Relaxed crystal structures

Na3AsTe3 (P213), relaxed in r2SCAN+rVV10:
{"group": "P2_13", "cell": {"a": 9.434}, "sites": [["As", "4a", 0.281, 0.281, 0.281], ["Na", "4a", 0.5795, 0.5795, 0.5795], ["Na", "4a", 0.8346, 0.8346, 0.8346], ["Na", "4a", 0.067, 0.067, 0.067], ["Te", "12b", 0.0185, 0.2468, 0.3688]]}

K3AsTe3 (P213), relaxed in r2SCAN+rVV10:
{"group": "P2_13", "cell": {"a": 10.25}, "sites": [["As", "4a", 0.2757, 0.2757, 0.2757], ["K", "4a", 0.5739, 0.5739, 0.5739], ["K", "4a", 0.8247, 0.8247, 0.8247], ["K", "4a", 0.0679, 0.0679, 0.0679], ["Te", "12b", 0.0339, 0.2529, 0.3597]]}

Na3BiTe3 (P213), relaxed in r2SCAN+rVV10:
{"group": "P2_13", "cell": {"a": 9.472}, "sites": [["Bi", "4a", 0.3031, 0.3031, 0.3031], ["Na", "4a", 0.5811, 0.5811, 0.5811], ["Na", "4a", 0.8309, 0.8309, 0.8309], ["Na", "4a", 0.0699, 0.0699, 0.0699], ["Te", "12b", 0.0066, 0.2454, 0.3748]]}

Tl3AsTe3 (P213), relaxed in r2SCAN+rVV10:
{"group": "P2_13", "cell": {"a": 9.775}, "sites": [["As", "4a", 0.2951, 0.2951, 0.2951], ["Tl", "4a", 0.6019, 0.6019, 0.6019], ["Tl", "4a", 0.8092, 0.8092, 0.8092], ["Tl", "4a", 0.0552, 0.0552, 0.0552], ["Te", "12b", 0.0516, 0.2332, 0.3938]]}

CoAsTe (P213), relaxed in r2SCAN+rVV10:
{"group": "P2_13", "cell": {"a": 5.965}, "sites": [["Co", "4a", 0.9895, 0.9895, 0.9895], ["As", "4a", 0.374, 0.374, 0.374], ["Te", "4a", 0.6267, 0.6267, 0.6267]]}

Si3As4Te12 (I-43d), relaxed in r2SCAN+rVV10:
{"group": "I-43d", "cell": {"a": 14.771}, "sites": [["Si", "12a", 0.375, 0, 0.25], ["As", "16c", 0.1859, 0.1859, 0.1859], ["Te", "48e", 0.1287, 0.3204, 0.2881]]}

La3BiTe3 (P213), relaxed in r2SCAN+rVV10:
{"group": "P2_13", "cell": {"a": 9.705}, "sites": [["Bi", "4a", 0.3276, 0.3276, 0.3276], ["Te", "4a", 0.5775, 0.5775, 0.5775], ["Te", "4a", 0.825, 0.825, 0.825], ["Te", "4a", 0.0748, 0.0748, 0.0748], ["La", "12b", 1.0017, 0.2493, 0.3778]]}

La3AsTe3 (P213), relaxed in PBEsol:
{"group": "P2_13", "cell": {"a": 9.392}, "sites": [["As", "4a", 0.3303, 0.3303, 0.3303], ["Te", "4a", 0.582, 0.582, 0.582], ["Te", "4a", 0.8207, 0.8207, 0.8207], ["Te", "4a", 0.0784, 0.0784, 0.0784], ["La", "12b", 0.0119, 0.2502, 0.3845]]}

La3AsTe3 (P213), relaxed in r2SCAN+rVV10:
{"group": "P2_13", "cell": {"a": 9.521}, "sites": [["As", "4a", 0.3272, 0.3272, 0.3272], ["Te", "4a", 0.5797, 0.5797, 0.5797], ["Te", "4a", 0.8189, 0.8189, 0.8189], ["Te", "4a", 0.0763, 0.0763, 0.0763], ["La", "12b", 0.0129, 0.2505, 0.3847]]}

La3AsTe3 (Pnma), relaxed in r2SCAN+rVV10:
{"group": "Pnma", "cell": {"a": 12.843, "b": 4.442, "c": 16.354}, "sites": [["La", "4c", 0.7137, 0.25, 0.6592], ["La", "4c", 0.4304, 0.25, 0.1005], ["La", "4c", 0.4055, 0.25, 0.59], ["Te", "4c", 0.2264, 0.25, 0.1997], ["Te", "4c", 0.1693, 0.25, 0.4763], ["Te", "4c", 0.4921, 0.25, 0.7832], ["As", "4c", 0.4338, 0.25, 0.4069]]}
